Relaxed structures from a DFT study of S substituting for Si at the coincidence interface of C54 TiSi2(001) with Ti-terminated TiN(111)

They can include metastable forms and reference structures, such as a clean host or a free molecule. Learned potentials proposed many of the starting structures, and made any amorphous part.

A periodic cell (N57SSi83Ti118), relaxed in r2SCAN with the first 59 atoms held:
259
Lattice="11.873 4.1324 0 2.3153 12.3972 0 -0.4881 -0.3071 22.7451" pbc="T T T"
N 1.489 0.721 18.71
N 5.993 2.881 18.668
N 3.136 3.07 18.7
N 7.623 5.269 18.695
N 4.684 5.479 18.718
N 9.222 7.666 18.739
N 3.45 8.088 18.72
N 10.833 10.036 18.676
N 7.937 10.29 18.726
N 2.166 10.709 18.737
N 12.441 12.46 18.709
N 9.554 12.662 18.678
N 6.671 12.865 18.701
N 11.152 15.067 18.676
N 10.489 5.062 18.759
N 1.853 5.725 18.753
N 12.097 7.457 18.769
N 6.315 7.886 18.763
N 5.061 10.464 18.775
Ti 6.109 4.567 19.762
Ti 10.93 11.698 19.77
Ti 0.026 -0.016 19.913
Ti 4.564 2.109 19.883
Ti 1.655 2.391 19.912
Ti 8.968 4.285 19.94
Ti 7.717 6.919 19.888
Ti 4.81 7.104 19.927
Ti 12.232 9.164 19.925
Ti 9.324 9.356 19.869
Ti 3.497 9.743 19.923
Ti 8.077 11.992 19.931
Ti 5.141 12.143 19.874
Ti 12.467 14.15 19.894
Ti 9.672 14.332 19.906
Ti 3.227 4.673 19.955
Ti 10.572 6.721 20.025
Ti 1.941 7.447 19.95
Ti 6.492 9.552 20.028
Si 1.203 1.204 22.134
Si 3.486 2.709 22.093
Si 8.522 5.519 22.101
Si 6.182 6.657 22.086
Si 1.659 9.376 22.079
Si 10.833 9.557 22.088
Si 8.543 10.79 22.101
Si 3.856 11.013 22.117
Si 8.488 13.602 22.071
Si 10.798 15.091 22.109
Si 3.765 5.577 22.229
Si 1.316 6.602 22.236
Ti 6.071 3.892 22.257
Ti 1.279 3.96 22.319
Ti 10.782 3.991 22.339
Ti 3.899 8.213 22.34
Ti 8.494 8.15 22.325
Ti 6.212 12.269 22.303
Ti 10.915 12.4 22.256
Si 10.831 6.714 22.496
Si 6.184 9.599 22.482
Ti 5.416 2.254 1.525
Ti 12.552 14.649 1.532
Si 3.074 3.663 1.63
Si 7.854 3.654 1.594
Si 5.361 4.997 1.605
Ti 7.797 6.379 1.619
Si 3.029 9.101 1.637
Ti 10.176 10.513 1.602
Si 3.06 11.889 1.624
Si 12.603 11.911 1.596
Si 5.345 13.265 1.596
Si 10.108 13.263 1.575
Ti 0.704 2.222 1.718
Si 10.123 5.024 1.688
Ti 3.042 6.38 1.683
Si 5.475 7.763 1.705
Si 10.168 7.769 1.723
Si 7.799 9.112 1.714
Si 12.494 9.115 1.679
Ti 5.387 10.536 1.701
Si 7.838 11.866 1.651
Si 5.472 3.627 3.743
Si 10.197 11.934 3.731
Si 7.712 13.275 3.728
Si 12.473 13.278 3.733
Si 0.647 0.819 3.815
Ti 3.048 2.251 3.76
Si 0.711 3.644 3.799
Si 10.23 3.631 3.772
Si 3.022 4.984 3.79
Si 7.756 4.968 3.783
Ti 5.423 6.354 3.797
Ti 10.173 6.369 3.833
Si 7.829 7.75 3.811
Si 3.074 7.77 3.791
Si 5.384 9.12 3.803
Si 10.139 9.147 3.788
Ti 3.019 10.515 3.78
Ti 7.79 10.523 3.801
Ti 12.543 10.536 3.762
Si 5.43 11.938 3.799
Ti 10.131 14.65 3.752
Si 11.318 11.253 5.849
Si 4.305 1.609 5.875
Si 1.832 2.894 5.917
Si 6.586 2.94 5.918
Ti 4.24 4.322 5.919
Ti 8.996 4.309 5.939
Si 1.878 5.698 5.892
Si 6.656 5.681 5.947
Si 11.424 5.674 5.948
Si 4.194 7.061 5.905
Ti 6.592 8.425 5.921
Ti 11.348 8.441 5.892
Ti 1.841 8.485 5.886
Si 9 9.813 5.91
Si 4.241 9.853 5.904
Si 6.551 11.191 5.896
Ti 4.21 12.587 5.948
Ti 8.96 12.597 5.858
Si 11.377 13.995 5.907
Si 8.927 7.028 5.955
Si 13.658 15.332 5.952
Si 1.802 7.096 7.938
Si 11.298 9.896 7.903
Ti 1.821 4.29 8.043
Si 11.212 7.012 7.976
Ti 4.226 8.46 8.014
Si 6.634 9.843 8.008
Si 8.952 11.195 7.975
Ti 6.57 12.61 7.979
Si 9.033 13.944 7.998
Si 1.907 1.56 8.145
Si 4.203 2.938 8.063
Si 4.187 5.73 8.082
Si 9.002 5.692 8.12
Si 6.507 7.046 8.072
Ti 8.957 8.448 8.095
Si 1.915 9.836 8.091
Si 4.181 11.175 8.073
Ti 11.347 12.574 8.079
Si 11.285 15.3 8.099
Ti 6.575 4.314 8.167
Ti 11.393 4.314 8.161
Si 7.809 11.91 9.941
S 12.406 9.091 9.968
Ti 5.564 2.249 10.09
Ti 0.518 2.479 10.116
Ti 2.677 6.202 10.092
Ti 10.233 10.446 10.107
Ti 5.489 10.563 10.125
Ti 7.619 6.172 10.17
Si 5.533 7.943 10.198
Ti 12.638 14.848 10.178
Si 7.874 3.517 10.326
Si 3.06 8.86 10.258
Si 3.329 11.918 10.35
Si 5.643 13.261 10.325
Si 3.071 3.397 10.352
Si 10.173 5.105 10.363
Si 5.029 5.215 10.379
Si 9.792 7.763 10.402
Si 7.804 9.214 10.358
Si 12.457 12.192 10.428
Si 10.065 13.081 10.359
Ti 12.212 9.115 12.366
Ti 8.093 11.941 12.407
Ti 4.45 2.142 12.527
Ti 8.994 4.323 12.525
Ti 6.195 4.516 12.523
Ti 3.288 4.778 12.515
Ti 10.597 6.686 12.516
Ti 4.851 7.089 12.47
Ti 1.983 7.422 12.524
Ti 6.427 9.507 12.534
Ti 3.561 9.855 12.502
Ti 5.139 12.133 12.544
Ti 9.691 14.372 12.507
Ti -0.088 0.025 12.553
Ti 1.648 2.369 12.553
Ti 7.755 6.979 12.632
Ti 9.345 9.315 12.582
Ti 10.95 11.734 12.566
Ti 12.552 14.085 12.662
N 2.987 1.41 13.734
N 0.121 1.663 13.735
N 4.628 3.82 13.695
N 1.734 4.055 13.663
N 9.113 6.003 13.746
N 6.231 6.208 13.712
N 3.345 6.439 13.71
N 10.745 8.383 13.701
N 4.936 8.804 13.686
N 2.103 9.051 13.725
N 12.353 10.769 13.68
N 9.44 11 13.707
N 6.57 11.205 13.678
N 3.652 11.46 13.742
N 11.041 13.392 13.742
N 8.176 13.599 13.686
N 7.509 3.6 13.752
N 7.833 8.625 13.758
N 12.67 15.779 13.765
Ti 5.982 2.879 14.916
Ti 3.112 3.092 14.939
Ti 7.606 5.274 14.947
Ti 4.734 5.49 14.927
Ti 1.84 5.699 14.905
Ti 12.105 7.459 14.923
Ti 3.456 8.104 14.939
Ti 10.852 10.056 14.915
Ti 7.94 10.276 14.936
Ti 5.063 10.481 14.935
Ti 9.56 12.662 14.92
Ti 6.677 12.866 14.914
Ti 1.489 0.703 14.953
Ti 10.48 5.061 14.964
Ti 9.223 7.679 14.974
Ti 6.33 7.884 14.959
Ti 2.197 10.706 14.967
Ti 12.458 12.447 14.955
Ti 11.174 15.057 14.966
N -0.009 -0.011 16.24
N 4.485 2.145 16.197
N 1.607 2.381 16.221
N 8.991 4.34 16.227
N 6.099 4.547 16.201
N 3.219 4.767 16.203
N 10.613 6.725 16.231
N 7.725 6.945 16.23
N 4.833 7.157 16.22
N 1.962 7.37 16.213
N 12.222 9.116 16.208
N 9.334 9.33 16.218
N 6.445 9.543 16.23
N 3.574 9.762 16.232
N 10.942 11.717 16.202
N 8.053 11.937 16.207
N 5.186 12.15 16.218
N 12.566 14.118 16.23
N 9.672 14.326 16.205
Ti 2.985 1.427 17.489
Ti 0.115 1.661 17.527
Ti 7.49 3.608 17.466
Ti 4.592 3.825 17.469
Ti 1.725 4.048 17.511
Ti 9.105 5.998 17.52
Ti 6.208 6.22 17.481
Ti 3.34 6.424 17.501
Ti 10.728 8.386 17.506
Ti 7.818 8.602 17.526
Ti 4.952 8.829 17.532
Ti 2.059 9.041 17.501
Ti 12.336 10.777 17.473
Ti 9.44 10.982 17.463
Ti 6.561 11.204 17.512
Ti 3.684 11.435 17.5
Ti 11.061 13.392 17.474
Ti 8.184 13.603 17.471
Ti 12.685 15.79 17.518

A periodic cell (N57SSi83Ti118), relaxed in r2SCAN with the first 59 atoms held:
259
Lattice="11.873 4.1324 0 2.3153 12.3972 0 -0.4881 -0.3071 22.7451" pbc="T T T"
N 1.489 0.721 18.71
N 5.993 2.881 18.668
N 3.136 3.07 18.7
N 7.623 5.269 18.695
N 4.684 5.479 18.718
N 9.222 7.666 18.739
N 3.45 8.088 18.72
N 10.833 10.036 18.676
N 7.937 10.29 18.726
N 2.166 10.709 18.737
N 12.441 12.46 18.709
N 9.554 12.662 18.678
N 6.671 12.865 18.701
N 11.152 15.067 18.676
N 10.489 5.062 18.759
N 1.853 5.725 18.753
N 12.097 7.457 18.769
N 6.315 7.886 18.763
N 5.061 10.464 18.775
Ti 6.109 4.567 19.762
Ti 10.93 11.698 19.77
Ti 0.026 -0.016 19.913
Ti 4.564 2.109 19.883
Ti 1.655 2.391 19.912
Ti 8.968 4.285 19.94
Ti 7.717 6.919 19.888
Ti 4.81 7.104 19.927
Ti 12.232 9.164 19.925
Ti 9.324 9.356 19.869
Ti 3.497 9.743 19.923
Ti 8.077 11.992 19.931
Ti 5.141 12.143 19.874
Ti 12.467 14.15 19.894
Ti 9.672 14.332 19.906
Ti 3.227 4.673 19.955
Ti 10.572 6.721 20.025
Ti 1.941 7.447 19.95
Ti 6.492 9.552 20.028
Si 1.203 1.204 22.134
Si 3.486 2.709 22.093
Si 8.522 5.519 22.101
Si 6.182 6.657 22.086
Si 1.659 9.376 22.079
Si 10.833 9.557 22.088
Si 8.543 10.79 22.101
Si 3.856 11.013 22.117
Si 8.488 13.602 22.071
Si 10.798 15.091 22.109
Si 3.765 5.577 22.229
Si 1.316 6.602 22.236
Ti 6.071 3.892 22.257
Ti 1.279 3.96 22.319
Ti 10.782 3.991 22.339
Ti 3.899 8.213 22.34
Ti 8.494 8.15 22.325
Ti 6.212 12.269 22.303
Ti 10.915 12.4 22.256
Si 10.831 6.714 22.496
Si 6.184 9.599 22.482
Ti 5.421 2.256 1.525
Ti 12.556 14.65 1.533
Si 3.078 3.668 1.629
Si 7.861 3.655 1.59
Si 5.367 5 1.604
Ti 7.803 6.379 1.617
Si 3.034 9.105 1.638
Ti 10.182 10.517 1.603
Si 3.065 11.894 1.625
Si 7.846 11.871 1.649
Si 12.609 11.913 1.598
Si 5.349 13.27 1.597
Si 10.114 13.259 1.581
Ti 0.709 2.225 1.719
Si 10.13 5.025 1.691
Ti 3.049 6.383 1.682
Si 5.48 7.767 1.703
Si 10.173 7.77 1.721
Si 7.806 9.115 1.712
Si 12.502 9.122 1.683
Ti 5.393 10.541 1.702
Si 5.487 3.634 3.734
Si 10.217 11.932 3.74
Si 7.729 13.275 3.733
Si 12.489 13.278 3.74
Si 0.661 0.831 3.824
Ti 3.072 2.253 3.761
Si 0.724 3.648 3.797
Si 10.246 3.632 3.77
Si 3.035 4.989 3.79
Si 7.774 4.969 3.784
Ti 5.442 6.355 3.792
Ti 10.191 6.374 3.835
Si 7.845 7.749 3.803
Si 3.086 7.774 3.79
Si 5.399 9.125 3.802
Si 10.159 9.149 3.784
Ti 3.037 10.518 3.784
Ti 7.8 10.529 3.793
Ti 12.554 10.541 3.773
Si 5.445 11.943 3.799
Ti 10.149 14.653 3.75
Si 4.32 1.606 5.895
Si 1.849 2.9 5.897
Si 6.602 2.953 5.908
Ti 4.259 4.31 5.914
Ti 9.026 4.321 5.938
Si 1.896 5.713 5.887
Si 6.678 5.691 5.948
Si 4.213 7.055 5.896
Ti 6.611 8.422 5.91
Ti 11.364 8.444 5.898
Ti 1.856 8.48 5.892
Si 4.26 9.847 5.906
Si 9.007 9.787 5.875
Si 6.569 11.199 5.905
Si 11.322 11.216 5.888
Ti 4.227 12.578 5.946
Ti 8.975 12.595 5.862
Si 11.398 14.004 5.904
Si 13.681 15.344 5.948
Si 11.439 5.691 5.963
Si 8.95 7.039 5.954
Si 9.019 11.154 7.911
Ti 1.894 4.303 7.994
Si 1.816 7.075 7.985
Si 11.308 7.098 8.04
Ti 4.243 8.442 8.005
Si 6.665 9.815 7.966
Si 11.383 9.852 7.999
Ti 6.633 12.608 8.039
Si 9.106 14.019 7.954
Si 1.939 1.58 8.078
Si 4.243 2.95 8.111
Si 4.261 5.721 8.055
Si 9.059 5.716 8.107
Si 6.556 7.054 8.093
Ti 8.983 8.464 8.092
Si 1.947 9.839 8.066
Si 4.256 11.168 8.083
Ti 11.364 12.591 8.071
Si 11.324 15.329 8.104
Ti 6.622 4.323 8.152
Ti 11.44 4.314 8.173
Si 12.523 9.086 9.973
S 7.883 11.944 9.975
Ti 5.594 2.063 10.092
Ti 0.592 2.273 10.12
Ti 2.924 6.339 10.097
Ti 10.108 10.571 10.109
Ti 5.694 10.67 10.108
Ti 7.742 6.204 10.175
Si 5.466 7.971 10.219
Si 3.024 8.963 10.196
Ti 12.687 14.816 10.167
Si 3.077 1.063 10.331
Si 7.847 3.534 10.327
Si 2.925 3.588 10.318
Si 10.192 7.907 10.337
Si 12.523 11.962 10.345
Si 10.178 5.086 10.361
Si 5.155 5.177 10.368
Si 7.852 8.913 10.408
Si 3.369 11.742 10.356
Si 10.422 13.262 10.359
Ti 12.168 9.105 12.413
Ti 8.062 11.935 12.379
Ti -0.088 0.017 12.539
Ti 4.452 2.16 12.532
Ti 8.989 4.331 12.523
Ti 6.194 4.513 12.544
Ti 3.29 4.797 12.524
Ti 10.592 6.672 12.51
Ti 4.845 7.088 12.498
Ti 1.98 7.423 12.518
Ti 6.431 9.5 12.527
Ti 3.561 9.858 12.476
Ti 5.135 12.142 12.529
Ti 9.683 14.364 12.504
Ti 1.657 2.385 12.553
Ti 9.336 9.315 12.576
Ti 10.941 11.734 12.557
Ti 12.532 14.082 12.647
Ti 7.732 6.976 12.652
N 2.987 1.413 13.736
N 0.12 1.662 13.727
N 4.625 3.824 13.7
N 1.731 4.064 13.667
N 9.106 6.002 13.748
N 6.225 6.205 13.725
N 3.339 6.446 13.722
N 10.724 8.373 13.715
N 4.933 8.809 13.688
N 2.097 9.055 13.712
N 12.345 10.773 13.675
N 9.43 11.002 13.704
N 6.564 11.207 13.676
N 3.653 11.46 13.738
N 11.033 13.388 13.746
N 8.167 13.594 13.682
N 7.512 3.595 13.758
N 7.83 8.627 13.768
N 12.668 15.776 13.752
Ti 1.487 0.708 14.947
Ti 5.978 2.877 14.92
Ti 3.109 3.099 14.941
Ti 4.731 5.487 14.937
Ti 1.838 5.704 14.91
Ti 12.103 7.456 14.926
Ti 3.45 8.107 14.935
Ti 10.848 10.057 14.916
Ti 7.937 10.278 14.933
Ti 5.062 10.481 14.925
Ti 12.452 12.442 14.948
Ti 9.552 12.662 14.914
Ti 6.675 12.869 14.91
Ti 10.478 5.058 14.96
Ti 7.602 5.274 14.957
Ti 9.223 7.678 14.975
Ti 6.326 7.885 14.965
Ti 2.193 10.705 14.956
Ti 11.173 15.054 14.964
N -0.01 -0.012 16.235
N 4.482 2.145 16.198
N 1.604 2.379 16.222
N 8.992 4.338 16.226
N 6.096 4.545 16.207
N 3.214 4.768 16.209
N 10.611 6.722 16.23
N 7.722 6.944 16.235
N 4.828 7.159 16.224
N 1.958 7.374 16.214
N 12.218 9.116 16.208
N 9.331 9.33 16.219
N 6.442 9.545 16.23
N 3.573 9.765 16.228
N 10.94 11.717 16.201
N 8.05 11.938 16.206
N 5.182 12.15 16.213
N 12.566 14.118 16.226
N 9.671 14.324 16.204
Ti 2.983 1.427 17.488
Ti 0.114 1.66 17.527
Ti 7.49 3.607 17.465
Ti 4.591 3.825 17.471
Ti 1.723 4.046 17.512
Ti 9.105 5.998 17.521
Ti 6.207 6.22 17.486
Ti 3.338 6.425 17.504
Ti 10.726 8.386 17.507
Ti 7.816 8.601 17.527
Ti 4.95 8.83 17.532
Ti 2.057 9.042 17.499
Ti 12.335 10.778 17.475
Ti 9.438 10.983 17.462
Ti 6.56 11.204 17.511
Ti 3.682 11.435 17.497
Ti 11.06 13.392 17.473
Ti 8.183 13.603 17.472
Ti 12.685 15.79 17.518

A periodic cell (N57SSi83Ti118), relaxed in r2SCAN with the first 59 atoms held:
259
Lattice="11.873 4.1324 0 2.3153 12.3972 0 -0.4881 -0.3071 22.7451" pbc="T T T"
N 1.489 0.721 18.71
N 5.993 2.881 18.668
N 3.136 3.07 18.7
N 7.623 5.269 18.695
N 4.684 5.479 18.718
N 9.222 7.666 18.739
N 3.45 8.088 18.72
N 10.833 10.036 18.676
N 7.937 10.29 18.726
N 2.166 10.709 18.737
N 12.441 12.46 18.709
N 9.554 12.662 18.678
N 6.671 12.865 18.701
N 11.152 15.067 18.676
N 10.489 5.062 18.759
N 1.853 5.725 18.753
N 12.097 7.457 18.769
N 6.315 7.886 18.763
N 5.061 10.464 18.775
Ti 6.109 4.567 19.762
Ti 10.93 11.698 19.77
Ti 0.026 -0.016 19.913
Ti 4.564 2.109 19.883
Ti 1.655 2.391 19.912
Ti 8.968 4.285 19.94
Ti 7.717 6.919 19.888
Ti 4.81 7.104 19.927
Ti 12.232 9.164 19.925
Ti 9.324 9.356 19.869
Ti 3.497 9.743 19.923
Ti 8.077 11.992 19.931
Ti 5.141 12.143 19.874
Ti 12.467 14.15 19.894
Ti 9.672 14.332 19.906
Ti 3.227 4.673 19.955
Ti 10.572 6.721 20.025
Ti 1.941 7.447 19.95
Ti 6.492 9.552 20.028
Si 1.203 1.204 22.134
Si 3.486 2.709 22.093
Si 8.522 5.519 22.101
Si 6.182 6.657 22.086
Si 1.659 9.376 22.079
Si 10.833 9.557 22.088
Si 8.543 10.79 22.101
Si 3.856 11.013 22.117
Si 8.488 13.602 22.071
Si 10.798 15.091 22.109
Si 3.765 5.577 22.229
Si 1.316 6.602 22.236
Ti 6.071 3.892 22.257
Ti 1.279 3.96 22.319
Ti 10.782 3.991 22.339
Ti 3.899 8.213 22.34
Ti 8.494 8.15 22.325
Ti 6.212 12.269 22.303
Ti 10.915 12.4 22.256
Si 10.831 6.714 22.496
Si 6.184 9.599 22.482
Ti 5.463 2.32 1.525
Ti 12.598 14.709 1.529
Si 3.127 3.733 1.624
Si 7.901 3.719 1.585
Si 5.41 5.061 1.613
Ti 7.846 6.447 1.62
Si 3.076 9.167 1.633
Ti 10.225 10.586 1.595
Si 7.887 11.938 1.646
Si 3.107 11.958 1.61
Si 12.652 11.971 1.591
Si 5.392 13.336 1.6
Si 10.154 13.326 1.584
Ti 0.754 2.298 1.709
Si 10.172 5.104 1.676
Ti 3.096 6.445 1.683
Si 5.526 7.832 1.699
Si 10.217 7.849 1.712
Si 7.848 9.188 1.717
Si 12.544 9.195 1.684
Ti 5.436 10.606 1.702
Si 5.561 3.713 3.744
Si 10.3 3.717 3.74
Si 10.294 12.014 3.733
Si 7.803 13.358 3.726
Si 12.565 13.36 3.732
Si 0.737 0.912 3.792
Ti 3.133 2.339 3.761
Si 0.801 3.733 3.784
Si 3.113 5.064 3.802
Si 7.839 5.051 3.786
Ti 5.516 6.437 3.8
Ti 10.256 6.458 3.814
Si 7.914 7.835 3.813
Si 3.172 7.852 3.776
Si 5.481 9.202 3.805
Si 10.225 9.233 3.768
Ti 3.12 10.597 3.763
Ti 7.874 10.607 3.802
Ti 12.636 10.619 3.775
Si 5.526 12.019 3.793
Ti 10.218 14.732 3.752
Ti 9.078 12.717 5.849
Si 4.423 1.739 5.862
Si 1.948 3.064 5.93
Si 6.704 3.059 5.928
Ti 9.124 4.437 5.925
Ti 4.36 4.457 5.94
Si 2.017 5.835 5.908
Si 6.787 5.802 5.947
Si 11.54 5.826 5.903
Si 4.311 7.202 5.905
Ti 6.714 8.547 5.936
Ti 1.964 8.595 5.864
Ti 11.47 8.593 5.855
Si 9.12 9.917 5.888
Si 4.367 9.995 5.901
Si 6.676 11.32 5.912
Si 11.426 11.332 5.89
Ti 4.329 12.752 5.916
Si 11.493 14.108 5.9
Si 13.791 15.528 5.857
Si 9.053 7.157 5.958
Si 11.407 7.192 7.899
Si 1.98 10.066 7.871
Si 9.206 11.284 7.919
Si 1.931 7.194 7.991
Ti 4.426 8.642 8.033
Si 6.818 9.968 8.043
Si 11.576 9.995 7.967
Si 4.341 11.432 8.019
Ti 6.729 12.762 7.979
Si 9.205 14.059 8
Si 2.012 1.758 8.127
Si 4.343 3.094 8.088
Ti 1.978 4.468 8.088
Ti 11.536 4.478 8.107
Si 9.177 5.822 8.102
Si 4.399 5.908 8.076
Si 6.729 7.167 8.095
Ti 9.154 8.578 8.122
Ti 11.535 12.719 8.075
Si 11.443 15.434 8.11
Ti 6.749 4.414 8.169
Si 8.089 11.984 9.85
S 3.312 9.48 10.011
Ti 5.69 2.348 10.094
Ti 0.528 2.869 10.11
Ti 3.292 7.037 10.107
Ti 10.39 10.487 10.127
Ti 5.539 10.67 10.088
Ti 13.011 14.931 10.121
Ti 7.818 6.164 10.16
Si 3.12 3.308 10.329
Si 8.035 3.518 10.329
Si 5.854 7.982 10.322
Si 3.557 12.613 10.338
Si 5.11 5.211 10.362
Si 10.332 5.175 10.361
Si 1.39 5.382 10.435
Si 7.93 9.519 10.417
Si 12.58 12.201 10.407
Si 10.316 13.197 10.367
Si 9.828 7.893 10.479
Si 6.071 13.157 10.468
Ti 3.534 9.721 12.386
Ti 8.029 11.913 12.365
Ti -0.066 -0.026 12.528
Ti 4.444 2.149 12.538
Ti 1.613 2.332 12.509
Ti 9.02 4.319 12.515
Ti 6.188 4.495 12.533
Ti 3.223 4.77 12.485
Ti 10.565 6.671 12.542
Ti 4.851 7.059 12.495
Ti 1.904 7.271 12.525
Ti 6.418 9.5 12.547
Ti 9.667 14.352 12.526
Ti 7.723 6.974 12.62
Ti 12.113 9.039 12.572
Ti 9.313 9.321 12.639
Ti 10.914 11.711 12.579
Ti 5.127 12.112 12.56
Ti 12.514 14.032 12.593
N 2.969 1.397 13.726
N 0.101 1.621 13.722
N 7.51 3.588 13.744
N 4.602 3.817 13.681
N 1.71 4.012 13.69
N 6.217 6.184 13.719
N 3.325 6.404 13.718
N 4.912 8.776 13.683
N 2.063 8.99 13.676
N 12.303 10.733 13.722
N 9.405 11 13.728
N 6.547 11.19 13.695
N 3.638 11.385 13.696
N 8.158 13.583 13.685
N 12.665 15.741 13.732
N 9.09 5.987 13.754
N 10.676 8.338 13.773
N 7.808 8.608 13.772
N 11.021 13.371 13.75
Ti 1.473 0.679 14.943
Ti 5.968 2.875 14.92
Ti 3.09 3.082 14.936
Ti 7.593 5.256 14.949
Ti 4.714 5.461 14.929
Ti 1.819 5.67 14.948
Ti 3.432 8.072 14.913
Ti 5.03 10.456 14.92
Ti 2.181 10.678 14.928
Ti 12.427 12.414 14.949
Ti 9.537 12.65 14.923
Ti 6.668 12.856 14.915
Ti 10.469 5.031 14.959
Ti 12.086 7.418 14.954
Ti 9.205 7.661 14.996
Ti 6.313 7.86 14.968
Ti 10.826 10.034 14.963
Ti 7.914 10.264 14.954
Ti 11.166 15.041 14.954
N -0.017 -0.036 16.225
N 4.475 2.136 16.194
N 1.599 2.356 16.22
N 8.986 4.323 16.223
N 6.091 4.538 16.203
N 3.209 4.749 16.21
N 10.598 6.703 16.241
N 7.706 6.928 16.24
N 4.815 7.145 16.218
N 1.947 7.358 16.213
N 12.207 9.096 16.229
N 9.31 9.316 16.24
N 6.427 9.533 16.231
N 3.559 9.743 16.215
N 10.929 11.712 16.214
N 8.04 11.933 16.214
N 5.174 12.134 16.207
N 12.559 14.104 16.214
N 9.664 14.32 16.201
Ti 2.979 1.421 17.486
Ti 0.111 1.649 17.526
Ti 7.488 3.604 17.464
Ti 4.588 3.82 17.469
Ti 1.721 4.037 17.516
Ti 9.1 5.99 17.519
Ti 6.2 6.213 17.484
Ti 3.336 6.418 17.503
Ti 10.721 8.379 17.519
Ti 7.809 8.595 17.532
Ti 4.945 8.825 17.527
Ti 2.056 9.035 17.49
Ti 12.332 10.774 17.485
Ti 9.431 10.98 17.468
Ti 6.553 11.2 17.511
Ti 3.676 11.425 17.491
Ti 11.057 13.39 17.473
Ti 8.179 13.601 17.473
Ti 12.683 15.781 17.513
